Relaxed structures: Pna21 MgSiN2(010) on Fm-3m PbTe(100)

4 cells of MgSiN2(010) on 5 of PbTe(100), with [100] along [01-3]; the film is strained by +3.4% and −2.2% in the plane and +0.0% along its normal. The learned potential PET-MAD placed the film on the substrate, for up to three pairs of terminations. DFT then relaxed up to 6 Å on each side of the interface, with the rest of the substrate held and the rest of the film rigid, and the same atoms of each slab alone.

The interface (48 Mg, 96 N, 35 Pb, 48 Si and 35 Te atoms), relaxed in r2SCAN+rVV10:
262
Lattice="4.6017 9.2034 0 -9.2034 4.6017 0 0 0 53.76" pbc="T T F"
Te -2.306 2.303 6.757
Te -6.907 6.905 6.757
Te -2.306 6.905 6.757
Te 2.296 6.905 6.757
Te -2.306 11.506 6.757
Pb -0.006 0.011 6.907
Pb -4.607 4.613 6.907
Pb -0.006 4.613 6.907
Pb -4.607 9.214 6.907
Pb -0.006 9.214 6.907
Pb -2.298 2.302 9.879
Pb -6.9 6.903 9.879
Pb -2.298 6.903 9.879
Pb 2.304 6.903 9.879
Pb -2.298 11.505 9.879
Te -4.602 4.597 9.979
Te 0 4.597 9.979
Te -4.602 9.199 9.979
Te 0 9.199 9.979
Te -4.602 13.801 9.979
Pb 0 0 13.272
Te -2.301 2.301 13.272
Pb -4.602 4.602 13.272
Pb 0 4.602 13.272
Te -6.902 6.902 13.272
Te -2.301 6.902 13.272
Te 2.301 6.902 13.272
Pb -4.602 9.203 13.272
Pb 0 9.203 13.272
Te -2.301 11.504 13.272
Te 0 0 16.526
Pb -2.301 2.301 16.526
Te -4.602 4.602 16.526
Te 0 4.602 16.526
Pb -6.902 6.902 16.526
Pb -2.301 6.902 16.526
Pb 2.301 6.902 16.526
Te -4.602 9.203 16.526
Te 0 9.203 16.526
Pb -2.301 11.504 16.526
Pb 0 0 19.78
Te -2.301 2.301 19.78
Pb -4.602 4.602 19.78
Pb 0 4.602 19.78
Te -6.902 6.902 19.78
Te -2.301 6.902 19.78
Te 2.301 6.902 19.78
Pb -4.602 9.203 19.78
Pb 0 9.203 19.78
Te -2.301 11.504 19.78
Pb -2.323 2.243 22.92
Pb -6.823 6.881 22.913
Te -9.159 4.584 22.997
Pb -2.363 7.014 23.001
Pb 2.243 6.976 22.994
Te -4.649 9.249 23.006
Te -0.007 9.204 23.006
Pb -2.218 11.539 22.999
Te -4.555 4.606 23.076
Te 0.003 4.574 23.075
Te -1.954 1.775 26.092
Pb -0.075 4.311 26.123
Te -2.83 7.024 26.134
Te -2.014 11.386 26.146
Pb -8.649 4.436 26.378
Te 1.87 6.932 26.37
Pb -5.059 9.484 26.445
Te -6.864 6.946 26.6
Pb -3.995 3.668 26.927
Pb -0.603 8.457 27.222
N -8.122 4.434 28.875
N -5.651 9.122 28.886
Mg -1.691 1.403 28.992
N -3.593 2.289 28.962
Mg 0.876 6.005 29.047
N -1.031 6.86 29.033
Mg -6.29 3.567 29.064
Si -6.875 7.974 29.126
Mg -3.834 8.226 29.121
N 0.734 3.962 29.336
Si -2.246 5.811 29.432
N -3.862 6.206 29.42
N 2.936 8.57 29.425
Si -0.094 10.338 29.408
N -1.708 10.763 29.447
Si -4.693 12.656 29.488
N -6.471 6.899 30.438
N -1.848 4.58 30.513
Mg -8.053 5.625 30.611
N 0.415 9.23 30.6
N -4.237 11.478 30.609
Mg -3.474 3.345 30.697
Si -0.314 3.716 30.685
Si -4.987 5.996 30.715
Mg -5.768 10.134 30.684
Mg -1.127 7.929 30.786
Si 1.921 8.33 30.785
Si -2.718 10.588 30.804
N -0.72 2.027 30.864
N -5.365 4.306 30.885
N 1.609 6.633 30.939
N -3.032 8.893 30.959
N 0.446 4.312 32.15
N -4.208 6.597 32.175
N 2.723 8.95 32.202
N -1.905 11.231 32.207
Si -1.537 1.455 32.322
Si -6.17 3.738 32.338
Si 0.767 6.017 32.343
Mg -6.904 7.833 32.328
Mg -2.308 5.558 32.382
Si -3.871 8.3 32.368
Mg -0.011 10.222 32.413
Mg -4.629 12.498 32.415
N -3.049 2.36 32.523
N -7.671 4.656 32.513
N -5.373 9.204 32.547
N -0.753 6.907 32.554
N -0.543 1.62 33.75
N -5.151 3.903 33.751
N 1.755 6.203 33.768
N -2.85 8.488 33.769
Mg -0.385 3.665 33.948
Si -3.526 3.236 33.954
Si -8.132 5.54 33.95
Mg -5.012 5.952 33.968
Si -1.225 7.825 33.961
Mg 1.895 8.26 33.968
Si -5.832 10.125 33.955
Mg -2.716 10.549 33.976
N -2.359 4.51 34.155
N -6.961 6.811 34.155
N -0.059 9.112 34.155
N -4.66 11.413 34.155
N -3.509 2.209 35.382
N -8.111 4.51 35.382
N -1.208 6.811 35.382
N -5.81 9.112 35.382
Mg -1.545 1.358 35.583
Mg -6.146 3.659 35.583
Si -2.378 5.531 35.575
Mg 0.756 5.959 35.583
Si -6.98 7.832 35.575
Mg -3.845 8.26 35.583
Si -0.077 10.133 35.575
Si -4.679 12.433 35.575
N 0.601 3.901 35.769
N -4.001 6.202 35.769
N 2.902 8.503 35.769
N -1.7 10.804 35.769
N -1.916 4.619 36.989
N -6.518 6.92 36.989
N 0.385 9.22 36.989
N -4.217 11.521 36.989
Mg -3.469 3.265 37.178
Si -0.404 3.729 37.184
Mg -8.071 5.566 37.178
Si -5.005 6.029 37.184
Mg -1.169 7.867 37.178
Si 1.897 8.33 37.184
Mg -5.77 10.167 37.178
Si -2.704 10.631 37.184
N -0.721 2.025 37.38
N -5.323 4.326 37.38
N 1.579 6.627 37.38
N -3.022 8.928 37.38
N 0.428 4.327 38.602
N -4.173 6.627 38.602
N 2.729 8.928 38.602
N -1.873 11.229 38.602
Si -1.553 1.428 38.798
Si -6.154 3.729 38.798
Mg -2.319 5.566 38.803
Si 0.748 6.029 38.798
Mg -6.921 7.867 38.803
Si -3.853 8.33 38.798
Mg -0.018 10.167 38.803
Mg -4.62 12.468 38.803
N -3.066 2.317 38.991
N -7.668 4.618 38.991
N -0.765 6.919 38.991
N -5.367 9.22 38.991
N -0.548 1.601 40.213
N -5.15 3.902 40.213
N 1.752 6.203 40.213
N -2.849 8.504 40.213
Si -3.528 3.229 40.405
Mg -0.395 3.66 40.398
Si -8.13 5.53 40.405
Mg -4.997 5.96 40.398
Si -1.227 7.831 40.405
Mg 1.906 8.261 40.398
Si -5.829 10.132 40.405
Mg -2.696 10.562 40.398
N -2.359 4.51 40.599
N -6.961 6.811 40.599
N -0.059 9.112 40.599
N -4.66 11.413 40.599
N -3.509 2.209 41.826
N -8.111 4.51 41.826
N -1.208 6.811 41.826
N -5.81 9.112 41.826
Mg -1.545 1.358 42.028
Mg -6.146 3.659 42.028
Si -2.378 5.531 42.02
Mg 0.756 5.959 42.028
Si -6.98 7.832 42.02
Mg -3.845 8.26 42.028
Si -0.077 10.133 42.02
Si -4.679 12.433 42.02
N 0.605 3.902 42.216
N -3.996 6.203 42.216
N 2.906 8.504 42.216
N -1.696 10.805 42.216
N -1.908 4.631 43.438
N -6.51 6.932 43.438
N 0.393 9.233 43.438
N -4.209 11.534 43.438
Mg -3.459 3.275 43.582
Si -0.404 3.732 43.629
Mg -8.06 5.576 43.582
Si -5.005 6.033 43.629
Mg -1.158 7.877 43.582
Si 1.897 8.334 43.629
Mg -5.76 10.178 43.582
Si -2.704 10.634 43.629
N -0.724 2.024 43.806
N -5.326 4.325 43.806
N 1.576 6.626 43.806
N -3.025 8.927 43.806
N 0.423 4.321 45.055
N -4.178 6.621 45.055
N 2.724 8.922 45.055
N -1.877 11.223 45.055
Si -1.53 1.407 45.233
Si -6.131 3.707 45.233
Si 0.771 6.008 45.233
Si -3.83 8.309 45.233
Mg -2.305 5.615 45.3
Mg -6.907 7.916 45.3
Mg -0.004 10.217 45.3
Mg -4.606 12.518 45.3
N -3.046 2.291 45.417
N -7.648 4.591 45.417
N -0.745 6.892 45.417
N -5.347 9.193 45.417
Si -3.467 3.496 46.54
Si -8.069 5.797 46.54
Si -1.166 8.098 46.54
Si -5.768 10.399 46.54
N -0.491 1.607 46.601
N -5.093 3.908 46.601
N 1.81 6.209 46.601
N -2.792 8.509 46.601
Mg -0.484 3.655 46.855
Mg -5.085 5.956 46.855
Mg 1.817 8.257 46.855
Mg -2.784 10.558 46.855
N -2.303 4.522 47.042
N -6.904 6.823 47.042
N -0.002 9.124 47.042
N -4.603 11.424 47.042

The strained slab of Pna21 MgSiN2(010) alone (48 Mg, 96 N and 48 Si atoms), relaxed in r2SCAN+rVV10:
192
Lattice="4.6017 9.2034 0 -9.2034 4.6017 0 0 0 32" pbc="T T F"
N -3.439 2.209 6.941
N -8.041 4.51 6.941
N -1.139 6.811 6.941
N -5.74 9.112 6.941
Mg -1.615 1.347 7.123
Mg -6.217 3.648 7.123
Mg 0.685 5.949 7.123
Mg -3.916 8.249 7.123
N 0.67 3.903 7.384
Si -2.307 5.786 7.442
N -3.932 6.204 7.384
Si -6.909 8.087 7.441
N 2.971 8.505 7.384
Si -0.007 10.387 7.441
N -1.631 10.805 7.384
Si -4.608 12.688 7.441
N -1.888 4.575 8.565
N -6.489 6.876 8.565
N 0.413 9.177 8.565
N -4.188 11.478 8.565
Mg -3.446 3.299 8.681
Si -0.369 3.695 8.749
Mg -8.048 5.6 8.681
Si -4.97 5.996 8.749
Mg -1.145 7.901 8.681
Si 1.932 8.297 8.749
Mg -5.747 10.202 8.681
Si -2.67 10.598 8.749
N -0.715 2.004 8.927
N -5.317 4.305 8.927
N 1.586 6.606 8.927
N -3.016 8.906 8.927
N 0.432 4.309 10.182
N -4.17 6.61 10.182
N 2.733 8.911 10.182
N -1.869 11.212 10.182
Si -1.543 1.416 10.355
Si -6.145 3.717 10.355
Mg -2.299 5.562 10.398
Si 0.758 6.018 10.355
Mg -6.901 7.863 10.398
Si -3.844 8.318 10.355
Mg 0.001 10.163 10.398
Mg -4.6 12.464 10.398
N -3.051 2.317 10.544
N -7.652 4.618 10.544
N -0.75 6.919 10.544
N -5.351 9.22 10.544
N -0.535 1.589 11.77
N -5.137 3.89 11.77
N 1.765 6.191 11.77
N -2.836 8.492 11.77
Si -3.516 3.216 11.962
Mg -0.39 3.643 11.969
Si -8.118 5.517 11.962
Mg -4.992 5.944 11.969
Si -1.215 7.818 11.962
Mg 1.911 8.245 11.969
Si -5.817 10.119 11.962
Mg -2.691 10.546 11.969
N -2.347 4.498 12.164
N -6.949 6.798 12.164
N -0.046 9.099 12.164
N -4.648 11.4 12.164
N -3.497 2.197 13.39
N -8.099 4.497 13.39
N -1.196 6.798 13.39
N -5.798 9.099 13.39
Mg -1.533 1.345 13.592
Mg -6.134 3.646 13.592
Si -2.366 5.518 13.584
Mg 0.768 5.947 13.592
Si -6.967 7.819 13.584
Mg -3.833 8.248 13.592
Si -0.065 10.12 13.584
Si -4.667 12.421 13.584
N 0.613 3.889 13.778
N -3.989 6.189 13.778
N 2.914 8.49 13.778
N -1.688 10.791 13.778
N -1.904 4.606 14.998
N -6.505 6.907 14.998
N 0.397 9.208 14.998
N -4.205 11.509 14.998
Mg -3.457 3.252 15.187
Si -0.392 3.716 15.193
Mg -8.059 5.553 15.187
Si -4.993 6.017 15.193
Mg -1.156 7.854 15.187
Si 1.909 8.318 15.193
Mg -5.758 10.155 15.187
Si -2.692 10.618 15.193
N -0.709 2.013 15.388
N -5.311 4.313 15.388
N 1.592 6.614 15.388
N -3.01 8.915 15.388
N 0.44 4.314 16.611
N -4.161 6.615 16.611
N 2.741 8.915 16.611
N -1.86 11.216 16.611
Si -1.541 1.415 16.807
Si -6.142 3.716 16.807
Mg -2.307 5.553 16.812
Si 0.76 6.017 16.807
Mg -6.909 7.854 16.812
Si -3.841 8.318 16.807
Mg -0.006 10.155 16.812
Mg -4.608 12.456 16.812
N -3.054 2.304 17
N -7.656 4.605 17
N -0.753 6.906 17
N -5.355 9.207 17
N -0.536 1.589 18.222
N -5.138 3.889 18.222
N 1.765 6.19 18.222
N -2.837 8.491 18.222
Si -3.516 3.216 18.414
Mg -0.383 3.647 18.407
Si -8.117 5.517 18.414
Mg -4.985 5.948 18.407
Si -1.215 7.818 18.414
Mg 1.918 8.248 18.407
Si -5.817 10.119 18.414
Mg -2.684 10.549 18.407
N -2.347 4.498 18.608
N -6.949 6.798 18.608
N -0.046 9.099 18.608
N -4.648 11.4 18.608
N -3.497 2.197 19.835
N -8.099 4.497 19.835
N -1.196 6.798 19.835
N -5.798 9.099 19.835
Mg -1.533 1.345 20.036
Mg -6.134 3.646 20.036
Si -2.366 5.518 20.028
Mg 0.768 5.947 20.036
Si -6.967 7.819 20.028
Mg -3.833 8.248 20.036
Si -0.065 10.12 20.028
Si -4.667 12.421 20.028
N 0.617 3.89 20.224
N -3.984 6.19 20.224
N 2.918 8.491 20.224
N -1.683 10.792 20.224
N -1.896 4.619 21.447
N -6.498 6.92 21.447
N 0.405 9.22 21.447
N -4.197 11.521 21.447
Mg -3.447 3.263 21.59
Si -0.392 3.719 21.638
Mg -8.048 5.563 21.59
Si -4.993 6.02 21.638
Mg -1.146 7.864 21.59
Si 1.909 8.321 21.638
Mg -5.747 10.165 21.59
Si -2.692 10.622 21.638
N -0.712 2.011 21.815
N -5.314 4.312 21.815
N 1.589 6.613 21.815
N -3.013 8.914 21.815
N 0.436 4.308 23.064
N -4.166 6.609 23.064
N 2.736 8.909 23.064
N -1.865 11.21 23.064
Si -1.517 1.394 23.242
Si -6.119 3.695 23.242
Si 0.783 5.996 23.242
Si -3.818 8.296 23.242
Mg -2.293 5.603 23.308
Mg -6.895 7.903 23.308
Mg 0.008 10.204 23.308
Mg -4.594 12.505 23.308
N -3.034 2.278 23.425
N -7.636 4.579 23.425
N -0.733 6.88 23.425
N -5.335 9.18 23.425
Si -3.455 3.483 24.549
Si -8.057 5.784 24.549
Si -1.154 8.085 24.549
Si -5.756 10.386 24.549
N -0.479 1.594 24.61
N -5.081 3.895 24.61
N 1.822 6.196 24.61
N -2.78 8.497 24.61
Mg -0.471 3.643 24.863
Mg -5.073 5.943 24.863
Mg 1.829 8.244 24.863
Mg -2.772 10.545 24.863
N -2.291 4.509 25.051
N -6.892 6.81 25.051
N 0.01 9.111 25.051
N -4.591 11.412 25.051

The interface (48 Mg, 96 N, 35 Pb, 48 Si and 35 Te atoms), relaxed in r2SCAN+rVV10:
262
Lattice="4.6017 9.2034 0 -9.2034 4.6017 0 0 0 53.76" pbc="T T F"
Te -2.306 2.303 6.803
Te -6.907 6.905 6.803
Te -2.306 6.905 6.803
Te 2.296 6.905 6.803
Te -2.306 11.506 6.803
Pb -0.006 0.011 6.952
Pb -4.607 4.613 6.952
Pb -0.006 4.613 6.952
Pb -4.607 9.214 6.952
Pb -0.006 9.214 6.952
Pb -2.298 2.302 9.925
Pb -6.9 6.903 9.925
Pb -2.298 6.903 9.925
Pb 2.304 6.903 9.925
Pb -2.298 11.505 9.925
Te -4.602 4.597 10.024
Te 0 4.597 10.024
Te -4.602 9.199 10.024
Te 0 9.199 10.024
Te -4.602 13.801 10.024
Pb 0 0 13.317
Te -2.301 2.301 13.317
Pb -4.602 4.602 13.317
Pb 0 4.602 13.317
Te -6.902 6.902 13.317
Te -2.301 6.902 13.317
Te 2.301 6.902 13.317
Pb -4.602 9.203 13.317
Pb 0 9.203 13.317
Te -2.301 11.504 13.317
Te 0 0 16.571
Pb -2.301 2.301 16.571
Te -4.602 4.602 16.571
Te 0 4.602 16.571
Pb -6.902 6.902 16.571
Pb -2.301 6.902 16.571
Pb 2.301 6.902 16.571
Te -4.602 9.203 16.571
Te 0 9.203 16.571
Pb -2.301 11.504 16.571
Pb 0 0 19.825
Te -2.301 2.301 19.825
Pb -4.602 4.602 19.825
Pb 0 4.602 19.825
Te -6.902 6.902 19.825
Te -2.301 6.902 19.825
Te 2.301 6.902 19.825
Pb -4.602 9.203 19.825
Pb 0 9.203 19.825
Te -2.301 11.504 19.825
Pb -2.285 2.374 22.97
Pb -2.304 6.848 22.975
Pb 2.392 6.931 23.042
Te 0.016 9.233 23.043
Pb -2.34 11.5 22.981
Te -0.001 0.056 23.059
Te -4.579 4.596 23.103
Te 0.035 4.625 23.059
Pb -6.825 6.916 23.069
Te -4.577 9.201 23.063
Te -2.711 11.35 26.11
Te -6.736 6.861 26.208
Pb -0.029 9.305 26.152
Pb -0.244 0.461 26.42
Pb 0.715 4.837 26.422
Te -1.774 6.784 26.418
Te 2.433 7.265 26.358
Pb -5.144 4.077 26.667
Te -2.452 2.598 26.912
Pb -4.159 8.538 26.907
N -5.488 3.122 28.913
N 1.082 5.043 28.901
N -0.945 0.595 28.971
N -3.558 7.58 28.992
Mg 2.017 8.555 28.954
Mg -2.466 10.983 28.986
Mg -0.567 3.826 29.126
Si -2.109 6.704 29.133
Si -4.125 2.157 29.189
Mg -4.977 6.167 29.208
N 0.238 9.659 29.243
N -2.218 5.034 29.38
Si -6.785 8.83 29.43
N -4.313 11.809 29.402
N -6.726 7.171 29.454
Si -4.314 13.467 29.517
N -1.018 7.341 30.341
N -5.674 9.56 30.495
N -3.219 2.686 30.559
N -7.844 4.915 30.646
Mg 0.764 6.228 30.588
Si -0.665 9.03 30.607
Mg -1.47 1.563 30.728
Mg -3.795 8.586 30.708
Si -5.298 11.247 30.708
Mg -6.018 3.878 30.752
Si -2.995 4.413 30.769
Si -7.608 6.638 30.817
N 2.392 7.551 30.848
N -2.174 9.921 30.844
N 0.069 2.908 30.955
N -4.523 5.237 30.999
N 0.302 9.113 32.08
N -1.979 4.576 32.176
N -6.605 6.848 32.226
N -4.317 11.379 32.16
Si -0.378 3.869 32.342
Mg -1.813 6.643 32.276
Si 1.925 8.442 32.289
Si -2.656 10.76 32.311
Mg 0.478 11.18 32.329
Si -4.975 6.18 32.374
Mg -6.456 8.904 32.37
Mg -4.149 13.44 32.408
N 0.789 5.166 32.492
N -3.8 7.47 32.515
N 3.1 9.719 32.529
N -1.49 12.037 32.542
N 1.948 7.442 33.73
N -2.626 9.737 33.736
N -0.354 2.843 33.764
N -4.941 5.146 33.784
Si -1.518 1.555 33.947
Si 0.779 6.161 33.936
Si -3.807 8.468 33.946
Mg -0.667 8.892 33.939
Si -6.108 3.864 33.956
Mg -2.981 4.304 33.963
Mg -7.609 6.59 33.99
Mg -5.303 11.182 33.974
N -3.134 2.235 34.145
N -7.735 4.536 34.145
N -0.833 6.837 34.145
N -5.435 9.137 34.145
N -1.049 0.651 35.364
N -5.65 2.952 35.364
N 1.252 5.253 35.364
N -3.35 7.554 35.364
Mg -0.301 3.899 35.553
Mg -4.903 6.2 35.553
Si -1.837 6.664 35.559
Mg 1.999 8.501 35.553
Si -6.439 8.965 35.559
Mg -2.602 10.802 35.553
Si 0.463 11.265 35.559
Si -4.138 13.566 35.559
N -2.155 4.96 35.755
N -6.757 7.261 35.755
N 0.146 9.562 35.755
N -4.456 11.863 35.755
N -3.306 2.66 36.977
N -7.908 4.961 36.977
N -1.005 7.262 36.977
N -5.607 9.562 36.977
Mg -1.452 1.598 37.178
Mg -6.054 3.899 37.178
Si -2.986 4.363 37.174
Mg 0.849 6.2 37.178
Si -7.588 6.664 37.174
Mg -3.753 8.501 37.178
Si -0.686 8.964 37.174
Si -5.287 11.265 37.174
N 0.102 2.951 37.366
N -4.5 5.252 37.366
N 2.402 7.553 37.366
N -2.199 9.854 37.366
N -1.982 4.536 38.589
N -6.584 6.837 38.589
N 0.319 9.138 38.589
N -4.283 11.439 38.589
Si -0.36 3.863 38.78
Si -4.962 6.164 38.78
Mg -1.829 6.595 38.774
Si 1.941 8.465 38.78
Mg -6.431 8.895 38.774
Si -2.661 10.766 38.78
Mg 0.472 11.196 38.774
Mg -4.13 13.497 38.774
N 0.809 5.145 38.974
N -3.793 7.446 38.974
N 3.109 9.746 38.974
N -1.492 12.047 38.974
N -0.341 2.844 40.201
N -4.943 5.144 40.201
N 1.96 7.445 40.201
N -2.642 9.746 40.201
Si -1.511 1.563 40.395
Si -6.113 3.864 40.395
Mg -2.978 4.293 40.403
Si 0.79 6.165 40.395
Mg -7.58 6.594 40.403
Si -3.812 8.466 40.395
Mg -0.678 8.895 40.403
Mg -5.279 11.195 40.403
N -3.134 2.235 40.589
N -7.735 4.536 40.589
N -0.833 6.837 40.589
N -5.435 9.137 40.589
N -1.049 0.651 41.808
N -5.65 2.952 41.808
N 1.252 5.253 41.808
N -3.35 7.554 41.808
Mg -0.301 3.899 41.997
Mg -4.903 6.2 41.997
Si -1.837 6.664 42.004
Mg 1.999 8.501 41.997
Si -6.439 8.965 42.004
Mg -2.602 10.802 41.997
Si 0.463 11.265 42.004
Si -4.138 13.566 42.004
N -2.159 4.962 42.2
N -6.761 7.263 42.2
N 0.141 9.564 42.2
N -4.46 11.865 42.2
N -3.315 2.661 43.425
N -7.917 4.962 43.425
N -1.015 7.262 43.425
N -5.616 9.563 43.425
Mg -1.45 1.602 43.592
Mg -6.052 3.903 43.592
Si -2.987 4.364 43.621
Mg 0.851 6.204 43.592
Si -7.589 6.664 43.621
Mg -3.751 8.505 43.592
Si -0.686 8.965 43.621
Si -5.288 11.266 43.621
N 0.106 2.967 43.802
N -4.496 5.268 43.802
N 2.406 7.569 43.802
N -2.195 9.87 43.802
N -1.98 4.542 45.037
N -6.582 6.843 45.037
N 0.321 9.144 45.037
N -4.281 11.445 45.037
Si -0.365 3.863 45.232
Si -4.967 6.164 45.232
Mg -1.87 6.599 45.249
Si 1.936 8.465 45.232
Mg -6.472 8.9 45.249
Si -2.666 10.766 45.232
Mg 0.43 11.201 45.249
Mg -4.171 13.502 45.249
N 0.82 5.128 45.419
N -3.782 7.428 45.419
N 3.12 9.729 45.419
N -1.481 12.03 45.419
Si -1.661 1.805 46.537
Si -6.263 4.106 46.537
Si 0.64 6.406 46.537
Si -3.962 8.707 46.537
N -0.31 2.81 46.61
N -4.912 5.111 46.61
N 1.991 7.411 46.61
N -2.611 9.712 46.61
Mg -3.063 4.265 46.848
Mg -7.665 6.566 46.848
Mg -0.763 8.866 46.848
Mg -5.364 11.167 46.848
N -3.158 2.268 46.992
N -7.759 4.569 46.992
N -0.857 6.87 46.992
N -5.459 9.171 46.992

The strained slab of Pna21 MgSiN2(010) alone (48 Mg, 96 N and 48 Si atoms), relaxed in r2SCAN+rVV10:
192
Lattice="4.6017 9.2034 0 -9.2034 4.6017 0 0 0 32" pbc="T T F"
N -1.079 0.655 6.966
N -5.68 2.956 6.966
N 1.222 5.257 6.966
N -3.379 7.558 6.966
Mg -0.315 3.979 7.116
Mg -4.917 6.28 7.116
Mg 1.986 8.581 7.116
Mg -2.616 10.882 7.116
N -2.099 4.958 7.361
Si -2.109 6.642 7.429
N -6.701 7.259 7.361
Si -6.71 8.943 7.429
N 0.202 9.56 7.361
Si 0.192 11.244 7.429
N -4.4 11.861 7.361
Si -4.41 13.545 7.429
N -3.28 2.666 8.551
N -7.881 4.967 8.551
N -0.979 7.268 8.55
N -5.581 9.568 8.55
Mg -1.466 1.63 8.71
Mg -6.068 3.931 8.71
Si -2.978 4.373 8.739
Mg 0.835 6.232 8.71
Si -7.58 6.674 8.74
Mg -3.767 8.533 8.71
Si -0.677 8.975 8.74
Si -5.279 11.276 8.739
N 0.111 2.958 8.933
N -4.491 5.259 8.933
N 2.411 7.56 8.933
N -2.19 9.86 8.933
N -1.981 4.534 10.173
N -6.582 6.835 10.173
N 0.32 9.135 10.173
N -4.282 11.436 10.173
Si -0.351 3.869 10.35
Si -4.952 6.17 10.35
Mg -1.821 6.596 10.381
Si 1.95 8.471 10.35
Mg -6.423 8.896 10.381
Si -2.651 10.772 10.35
Mg 0.48 11.197 10.381
Mg -4.122 13.498 10.381
N 0.817 5.156 10.543
N -3.785 7.457 10.543
N 3.118 9.758 10.543
N -1.484 12.059 10.543
N -0.326 2.849 11.775
N -4.927 5.15 11.775
N 1.975 7.451 11.775
N -2.627 9.752 11.775
Si -1.495 1.568 11.968
Si -6.097 3.869 11.968
Mg -2.97 4.297 11.984
Si 0.806 6.17 11.968
Mg -7.572 6.598 11.984
Si -3.796 8.47 11.968
Mg -0.67 8.899 11.984
Mg -5.271 11.2 11.984
N -3.117 2.241 12.166
N -7.719 4.542 12.166
N -0.816 6.843 12.166
N -5.418 9.144 12.166
N -1.032 0.658 13.386
N -5.634 2.959 13.386
N 1.269 5.26 13.386
N -3.333 7.56 13.386
Si -4.121 2.069 13.581
Mg -0.285 3.906 13.575
Si -8.723 4.37 13.581
Mg -4.886 6.206 13.575
Si -1.821 6.67 13.581
Mg 2.016 8.507 13.575
Si -6.422 8.971 13.581
Mg -2.586 10.808 13.575
N -2.138 4.967 13.777
N -6.74 7.268 13.777
N 0.163 9.569 13.777
N -4.439 11.869 13.777
N -3.29 2.666 14.999
N -7.891 4.967 14.999
N -0.989 7.268 14.999
N -5.59 9.569 14.999
Mg -1.435 1.605 15.2
Mg -6.037 3.906 15.2
Si -2.97 4.369 15.196
Mg 0.866 6.206 15.2
Si -7.571 6.67 15.196
Mg -3.736 8.507 15.2
Si -0.669 8.971 15.196
Si -5.27 11.272 15.196
N 0.118 2.958 15.388
N -4.483 5.258 15.388
N 2.419 7.559 15.388
N -2.182 9.86 15.388
N -1.965 4.543 16.61
N -6.567 6.844 16.61
N 0.335 9.145 16.61
N -4.266 11.445 16.61
Si -0.343 3.87 16.802
Si -4.945 6.171 16.802
Mg -1.812 6.601 16.796
Si 1.958 8.471 16.802
Mg -6.414 8.902 16.796
Si -2.644 10.772 16.802
Mg 0.489 11.203 16.796
Mg -4.113 13.504 16.796
N 0.825 5.151 16.996
N -3.776 7.452 16.996
N 3.126 9.753 16.996
N -1.476 12.054 16.996
N -0.325 2.85 18.223
N -4.926 5.151 18.223
N 1.976 7.452 18.223
N -2.625 9.753 18.223
Si -1.494 1.57 18.417
Si -6.096 3.871 18.417
Mg -2.962 4.299 18.425
Si 0.807 6.172 18.417
Mg -7.563 6.6 18.425
Si -3.795 8.472 18.417
Mg -0.661 8.901 18.425
Mg -5.262 11.202 18.425
N -3.117 2.241 18.611
N -7.719 4.542 18.611
N -0.816 6.843 18.611
N -5.418 9.144 18.611
N -1.032 0.658 19.83
N -5.634 2.959 19.83
N 1.269 5.26 19.83
N -3.333 7.56 19.83
Si -4.121 2.069 20.025
Mg -0.285 3.906 20.019
Si -8.723 4.37 20.025
Mg -4.886 6.206 20.019
Si -1.821 6.67 20.025
Mg 2.016 8.507 20.019
Si -6.422 8.971 20.025
Mg -2.586 10.808 20.019
N -2.143 4.969 20.222
N -6.744 7.27 20.222
N 0.158 9.57 20.222
N -4.443 11.871 20.222
N -3.299 2.667 21.447
N -7.9 4.968 21.447
N -0.998 7.269 21.447
N -5.599 9.57 21.447
Mg -1.433 1.609 21.614
Mg -6.035 3.909 21.614
Si -2.97 4.37 21.643
Mg 0.868 6.21 21.614
Si -7.572 6.671 21.643
Mg -3.734 8.511 21.614
Si -0.67 8.972 21.643
Si -5.271 11.273 21.643
N 0.122 2.974 21.824
N -4.479 5.274 21.824
N 2.423 7.575 21.824
N -2.179 9.876 21.824
N -1.963 4.549 23.059
N -6.565 6.85 23.059
N 0.337 9.151 23.059
N -4.264 11.451 23.059
Si -0.348 3.87 23.254
Si -4.95 6.17 23.254
Mg -1.854 6.606 23.271
Si 1.952 8.471 23.254
Mg -6.455 8.906 23.271
Si -2.649 10.772 23.254
Mg 0.447 11.207 23.271
Mg -4.154 13.508 23.271
N 0.836 5.134 23.441
N -3.765 7.435 23.441
N 3.137 9.736 23.441
N -1.465 12.037 23.441
Si -1.644 1.811 24.558
N -0.293 2.816 24.632
Si -6.246 4.112 24.558
N -4.895 5.117 24.632
Si 0.656 6.413 24.558
N 2.007 7.418 24.632
Si -3.945 8.714 24.558
N -2.594 9.719 24.632
Mg -3.047 4.271 24.87
Mg -7.648 6.572 24.87
Mg -0.746 8.873 24.87
Mg -5.348 11.174 24.87
N -3.141 2.275 25.015
N -7.743 4.575 25.015
N -0.84 6.876 25.015
N -5.442 9.177 25.015
